Relaxed structures from a DFT study of Zn(acac) adsorbed on Pt(111)

They can include metastable forms and reference structures, such as a clean host or a free molecule. Learned potentials proposed many of the starting structures, and made any amorphous part.

A slab (C5H7O2Pt76Zn), relaxed in rev-vdW-DF2 with the first 38 atoms held:
91
Lattice="12.1874 0 0 -6.0937 10.5546 0 0 0 27.5" pbc="T T F"
Pt 0 0 6
Pt 4.811 0.555 6
Pt 9.622 1.111 6
Pt 2.245 1.667 6
Pt 7.056 2.222 6
Pt -0.321 2.777 6
Pt 4.49 3.333 6
Pt 9.301 3.889 6
Pt 1.924 4.444 6
Pt 6.735 5 6
Pt -0.641 5.555 6
Pt 4.169 6.111 6
Pt -3.207 6.666 6
Pt 1.604 7.222 6
Pt 6.414 7.777 6
Pt -0.962 8.333 6
Pt 3.849 8.888 6
Pt -3.528 9.444 6
Pt 1.283 9.999 6
Pt 3.207 0.37 8.283
Pt 8.018 0.926 8.283
Pt 0.641 1.481 8.283
Pt 5.452 2.037 8.283
Pt 10.263 2.592 8.283
Pt 2.886 3.148 8.283
Pt 7.697 3.703 8.283
Pt 0.321 4.259 8.283
Pt 5.132 4.814 8.283
Pt -2.245 5.37 8.283
Pt 2.566 5.925 8.283
Pt 7.377 6.481 8.283
Pt 0 7.036 8.283
Pt 4.811 7.592 8.283
Pt -2.566 8.147 8.283
Pt 2.245 8.703 8.283
Pt -5.132 9.258 8.283
Pt -0.321 9.814 8.283
Pt 4.49 10.369 8.283
Pt 1.607 0.19 10.541
Pt 6.423 0.743 10.538
Pt 11.229 1.29 10.524
Pt 3.856 1.852 10.544
Pt 1.3 2.975 10.543
Pt 6.088 3.518 10.546
Pt 0.981 5.726 10.544
Pt 5.775 6.284 10.542
Pt -1.604 6.855 10.524
Pt 3.213 7.399 10.54
Pt -4.173 7.958 10.533
Pt 0.647 8.51 10.542
Pt 5.453 9.064 10.538
Pt -1.922 9.631 10.539
Pt 2.888 10.182 10.534
Pt 8.669 2.429 10.584
Pt -1.3 4.072 10.576
Pt 3.514 4.623 10.577
Pt 8.351 5.161 10.59
Pt 4.816 0.567 12.838
Pt 9.629 1.089 12.813
Pt 2.271 1.66 12.841
Pt 7.049 2.22 12.837
Pt -0.29 2.715 12.773
Pt 6.721 5.01 12.844
Pt -0.63 5.631 12.772
Pt -3.21 6.699 12.816
Pt 1.625 7.242 12.841
Pt 6.421 7.776 12.839
Pt -0.956 8.364 12.833
Pt 3.856 8.88 12.836
Pt -3.521 9.454 12.836
Pt 1.287 10.011 12.836
Pt 6.104 10.53 12.829
Pt 4.493 3.341 12.855
Pt 4.17 6.117 12.85
Pt 1.941 4.449 12.977
Pt 9.304 3.895 13.057
Zn 0.128 4.242 14.815
C 9.321 3.885 15.246
H 8.25 3.757 15.451
H 8.409 1.379 15.667
C 10.104 2.723 15.728
C -2.377 5.197 15.733
H 7.85 6.107 15.671
O -0.833 2.737 15.851
O -1.158 5.478 15.854
H 9.977 0.621 16.139
C 9.352 1.519 16.215
C -3.392 6.187 16.225
H -2.993 7.207 16.159
H 9.105 1.683 17.28
H 8.589 5.96 17.287

A slab (C5H7O2Pt76Zn), relaxed in rev-vdW-DF2 with the first 38 atoms held:
91
Lattice="12.1874 0 0 -6.0937 10.5546 0 0 0 27.5" pbc="T T F"
Pt 0 0 6
Pt 4.811 0.555 6
Pt 9.622 1.111 6
Pt 2.245 1.667 6
Pt 7.056 2.222 6
Pt -0.321 2.777 6
Pt 4.49 3.333 6
Pt 9.301 3.889 6
Pt 1.924 4.444 6
Pt 6.735 5 6
Pt -0.641 5.555 6
Pt 4.169 6.111 6
Pt -3.207 6.666 6
Pt 1.604 7.222 6
Pt 6.414 7.777 6
Pt -0.962 8.333 6
Pt 3.849 8.888 6
Pt -3.528 9.444 6
Pt 1.283 9.999 6
Pt 3.207 0.37 8.283
Pt 8.018 0.926 8.283
Pt 0.641 1.481 8.283
Pt 5.452 2.037 8.283
Pt 10.263 2.592 8.283
Pt 2.886 3.148 8.283
Pt 7.697 3.703 8.283
Pt 0.321 4.259 8.283
Pt 5.132 4.814 8.283
Pt -2.245 5.37 8.283
Pt 2.566 5.925 8.283
Pt 7.377 6.481 8.283
Pt 0 7.036 8.283
Pt 4.811 7.592 8.283
Pt -2.566 8.147 8.283
Pt 2.245 8.703 8.283
Pt -5.132 9.258 8.283
Pt -0.321 9.814 8.283
Pt 4.49 10.369 8.283
Pt 11.23 1.284 10.538
Pt 3.84 1.861 10.53
Pt 8.675 2.399 10.528
Pt 6.109 3.515 10.535
Pt -1.254 4.052 10.537
Pt 3.528 4.638 10.528
Pt 8.354 5.182 10.53
Pt 0.973 5.731 10.541
Pt 5.787 6.299 10.535
Pt -1.59 6.837 10.525
Pt 3.21 7.41 10.54
Pt 5.452 9.07 10.538
Pt 1.619 0.181 10.577
Pt 6.405 0.73 10.572
Pt 1.31 2.923 10.587
Pt -4.146 7.987 10.582
Pt 0.655 8.527 10.55
Pt -1.929 9.632 10.593
Pt 2.865 10.181 10.571
Pt 4.87 0.689 12.799
Pt 9.64 1.112 12.845
Pt 7.131 2.265 12.83
Pt 4.522 3.414 12.8
Pt 9.34 3.88 12.831
Pt 1.949 4.432 12.841
Pt 6.77 5.018 12.835
Pt -0.61 5.511 12.833
Pt 4.184 6.127 12.835
Pt -3.182 6.63 12.823
Pt 1.636 7.204 12.844
Pt 6.407 7.76 12.84
Pt -0.929 8.242 12.793
Pt 3.856 8.886 12.847
Pt 6.072 10.552 12.819
Pt -0.281 2.757 12.854
Pt 2.291 1.631 13.012
Pt -3.56 9.389 12.974
Pt 1.323 9.992 12.977
Zn -0.441 9.746 14.793
O 4.391 0.979 14.905
C 3.034 0.918 14.975
C -3.642 10.084 14.998
H -4.717 10.11 15.227
H 2.856 2.91 15.796
H 7.365 7.856 15.802
C -2.991 9.007 15.761
H 1.367 1.924 15.948
C 2.465 1.901 15.983
O -1.754 8.926 16.023
H -3.354 6.986 16.376
C -3.878 7.95 16.354
H 2.784 1.585 16.994
H -4.106 8.239 17.395

A slab (C5H7O2Pt76Zn), relaxed in rev-vdW-DF2 with the first 38 atoms held:
91
Lattice="12.1874 0 0 -6.0937 10.5546 0 0 0 27.5" pbc="T T F"
Pt 0 0 6
Pt 4.811 0.555 6
Pt 9.622 1.111 6
Pt 2.245 1.667 6
Pt 7.056 2.222 6
Pt -0.321 2.777 6
Pt 4.49 3.333 6
Pt 9.301 3.889 6
Pt 1.924 4.444 6
Pt 6.735 5 6
Pt -0.641 5.555 6
Pt 4.169 6.111 6
Pt -3.207 6.666 6
Pt 1.604 7.222 6
Pt 6.414 7.777 6
Pt -0.962 8.333 6
Pt 3.849 8.888 6
Pt -3.528 9.444 6
Pt 1.283 9.999 6
Pt 3.207 0.37 8.283
Pt 8.018 0.926 8.283
Pt 0.641 1.481 8.283
Pt 5.452 2.037 8.283
Pt 10.263 2.592 8.283
Pt 2.886 3.148 8.283
Pt 7.697 3.703 8.283
Pt 0.321 4.259 8.283
Pt 5.132 4.814 8.283
Pt -2.245 5.37 8.283
Pt 2.566 5.925 8.283
Pt 7.377 6.481 8.283
Pt 0 7.036 8.283
Pt 4.811 7.592 8.283
Pt -2.566 8.147 8.283
Pt 2.245 8.703 8.283
Pt -5.132 9.258 8.283
Pt -0.321 9.814 8.283
Pt 4.49 10.369 8.283
Pt 1.609 0.178 10.54
Pt 6.411 0.736 10.532
Pt 11.231 1.289 10.542
Pt 3.85 1.843 10.538
Pt 8.662 2.41 10.538
Pt 1.285 2.961 10.534
Pt 6.097 3.524 10.541
Pt -1.274 4.077 10.538
Pt 3.532 4.623 10.524
Pt 8.346 5.186 10.544
Pt 5.79 6.308 10.543
Pt -1.61 6.851 10.546
Pt 5.471 9.06 10.544
Pt -1.923 9.617 10.542
Pt 2.886 10.188 10.524
Pt 0.972 5.763 10.584
Pt 3.19 7.405 10.576
Pt -4.183 7.956 10.577
Pt 0.653 8.494 10.59
Pt 0.022 0.021 12.841
Pt 4.818 0.555 12.839
Pt 9.628 1.142 12.832
Pt 2.252 1.659 12.836
Pt 7.063 2.232 12.836
Pt -0.316 2.79 12.836
Pt 4.5 3.309 12.829
Pt 9.306 3.9 12.838
Pt 1.932 4.423 12.814
Pt 6.761 4.994 12.841
Pt -0.648 5.554 12.837
Pt 4.2 6.049 12.773
Pt -0.976 8.344 12.844
Pt 3.861 8.964 12.772
Pt 1.281 10.033 12.816
Pt -3.204 6.675 12.855
Pt -3.528 9.45 12.85
Pt 6.431 7.782 12.977
Pt 1.607 7.229 13.057
Zn 4.619 7.575 14.816
C 1.624 7.222 15.246
H 0.553 7.096 15.45
H 0.71 4.717 15.665
C 2.406 6.059 15.728
C 2.115 8.534 15.732
H 0.159 9.452 15.663
O 3.657 6.072 15.851
O 3.334 8.813 15.854
H 2.276 3.958 16.142
C 1.652 4.857 16.215
C 1.102 9.525 16.223
H 1.504 10.544 16.166
H 1.402 5.022 17.279
H 0.886 9.294 17.282

A slab (C5H7O2Pt76Zn), relaxed in rev-vdW-DF2 with the first 38 atoms held:
91
Lattice="12.1874 0 0 -6.0937 10.5546 0 0 0 27.5" pbc="T T F"
Pt 0 0 6
Pt 4.811 0.555 6
Pt 9.622 1.111 6
Pt 2.245 1.667 6
Pt 7.056 2.222 6
Pt -0.321 2.777 6
Pt 4.49 3.333 6
Pt 9.301 3.889 6
Pt 1.924 4.444 6
Pt 6.735 5 6
Pt -0.641 5.555 6
Pt 4.169 6.111 6
Pt -3.207 6.666 6
Pt 1.604 7.222 6
Pt 6.414 7.777 6
Pt -0.962 8.333 6
Pt 3.849 8.888 6
Pt -3.528 9.444 6
Pt 1.283 9.999 6
Pt 3.207 0.37 8.283
Pt 8.018 0.926 8.283
Pt 0.641 1.481 8.283
Pt 5.452 2.037 8.283
Pt 10.263 2.592 8.283
Pt 2.886 3.148 8.283
Pt 7.697 3.703 8.283
Pt 0.321 4.259 8.283
Pt 5.132 4.814 8.283
Pt -2.245 5.37 8.283
Pt 2.566 5.925 8.283
Pt 7.377 6.481 8.283
Pt 0 7.036 8.283
Pt 4.811 7.592 8.283
Pt -2.566 8.147 8.283
Pt 2.245 8.703 8.283
Pt -5.132 9.258 8.283
Pt -0.321 9.814 8.283
Pt 4.49 10.369 8.283
Pt 1.597 0.191 10.53
Pt 6.421 0.736 10.54
Pt 11.223 1.294 10.535
Pt 3.847 1.856 10.538
Pt 8.662 2.408 10.534
Pt 1.28 2.971 10.541
Pt 6.098 3.519 10.529
Pt -1.278 4.081 10.537
Pt 3.527 4.63 10.536
Pt 5.772 6.304 10.549
Pt 0.657 8.509 10.543
Pt -1.926 9.637 10.518
Pt 2.895 10.181 10.536
Pt 8.354 5.202 10.564
Pt 0.963 5.753 10.555
Pt -1.617 6.853 10.588
Pt 3.192 7.405 10.568
Pt -4.163 7.949 10.593
Pt 5.466 9.053 10.571
Pt 0.006 0.034 12.842
Pt 4.82 0.6 12.833
Pt 9.629 1.108 12.839
Pt 2.254 1.696 12.841
Pt 7.063 2.232 12.834
Pt -0.313 2.766 12.837
Pt 4.497 3.353 12.834
Pt 9.313 3.859 12.822
Pt 1.944 4.443 12.842
Pt 6.746 4.977 12.805
Pt -0.628 5.486 12.845
Pt 4.167 6.113 12.827
Pt -0.957 8.429 12.782
Pt 3.843 8.909 12.846
Pt -3.522 9.513 12.809
Pt 1.301 10.028 12.839
Pt 1.636 7.236 12.943
Pt 6.41 7.819 12.901
Pt -3.186 6.669 12.995
Zn -0.117 7.039 14.755
C -3.401 6.516 15.149
O 6.496 7.293 15.111
H -3.614 9.475 15.245
H -2.866 5.584 15.38
C 7.321 6.392 15.404
C -2.708 7.645 15.794
H 7.387 4.288 15.904
H 5.773 5.069 16.095
O -1.47 7.566 16.078
C 6.856 5.204 16.202
C -3.409 8.902 16.179
H -4.391 8.722 16.635
H -2.761 9.509 16.821
H 7.093 5.389 17.266

A slab (C5H7O2Pt76Zn), relaxed in rev-vdW-DF2 with the first 38 atoms held:
91
Lattice="12.1874 0 0 -6.0937 10.5546 0 0 0 27.5" pbc="T T F"
Pt 0 0 6
Pt 4.811 0.555 6
Pt 9.622 1.111 6
Pt 2.245 1.667 6
Pt 7.056 2.222 6
Pt -0.321 2.777 6
Pt 4.49 3.333 6
Pt 9.301 3.889 6
Pt 1.924 4.444 6
Pt 6.735 5 6
Pt -0.641 5.555 6
Pt 4.169 6.111 6
Pt -3.207 6.666 6
Pt 1.604 7.222 6
Pt 6.414 7.777 6
Pt -0.962 8.333 6
Pt 3.849 8.888 6
Pt -3.528 9.444 6
Pt 1.283 9.999 6
Pt 3.207 0.37 8.283
Pt 8.018 0.926 8.283
Pt 0.641 1.481 8.283
Pt 5.452 2.037 8.283
Pt 10.263 2.592 8.283
Pt 2.886 3.148 8.283
Pt 7.697 3.703 8.283
Pt 0.321 4.259 8.283
Pt 5.132 4.814 8.283
Pt -2.245 5.37 8.283
Pt 2.566 5.925 8.283
Pt 7.377 6.481 8.283
Pt 0 7.036 8.283
Pt 4.811 7.592 8.283
Pt -2.566 8.147 8.283
Pt 2.245 8.703 8.283
Pt -5.132 9.258 8.283
Pt -0.321 9.814 8.283
Pt 4.49 10.369 8.283
Pt 1.6 0.182 10.541
Pt 6.41 0.739 10.536
Pt 11.223 1.298 10.542
Pt 3.849 1.849 10.537
Pt 8.658 2.404 10.534
Pt 1.284 2.96 10.543
Pt -1.269 4.08 10.543
Pt 3.518 4.628 10.545
Pt -1.59 6.841 10.545
Pt 3.201 7.401 10.54
Pt -4.174 7.961 10.534
Pt 0.639 8.514 10.542
Pt 5.444 9.069 10.535
Pt -1.927 9.621 10.544
Pt 2.882 10.179 10.54
Pt 6.099 3.532 10.57
Pt 8.342 5.184 10.559
Pt 0.949 5.736 10.566
Pt 5.78 6.277 10.575
Pt -0.005 0.007 12.837
Pt 4.807 0.565 12.837
Pt 9.621 1.089 12.835
Pt 2.239 1.676 12.838
Pt 7.056 2.199 12.827
Pt -0.307 2.772 12.844
Pt 4.469 3.325 12.833
Pt 9.325 3.819 12.799
Pt 4.139 6.125 12.84
Pt -3.203 6.751 12.802
Pt 1.592 7.227 12.847
Pt 6.403 7.81 12.829
Pt -0.953 8.35 12.844
Pt 3.843 8.889 12.84
Pt -3.534 9.474 12.839
Pt 1.278 9.994 12.838
Pt 1.911 4.45 12.851
Pt 6.708 5.006 12.912
Pt -0.65 5.56 12.928
Zn -2.681 5.329 14.829
O 7.378 5.072 15.078
H 5.069 3.783 15.552
H 4.804 5.525 15.637
C 5.287 4.68 16.16
C 6.763 4.9 16.2
O -2.454 5.285 16.721
H 4.852 4.563 17.16
C 7.454 4.918 17.424
C 8.834 5.1 17.623
H 6.851 4.773 18.318
C -2.812 5.08 19.028
H -2.081 4.264 19.118
H -2.27 6.018 19.218
H 8.59 4.952 19.781
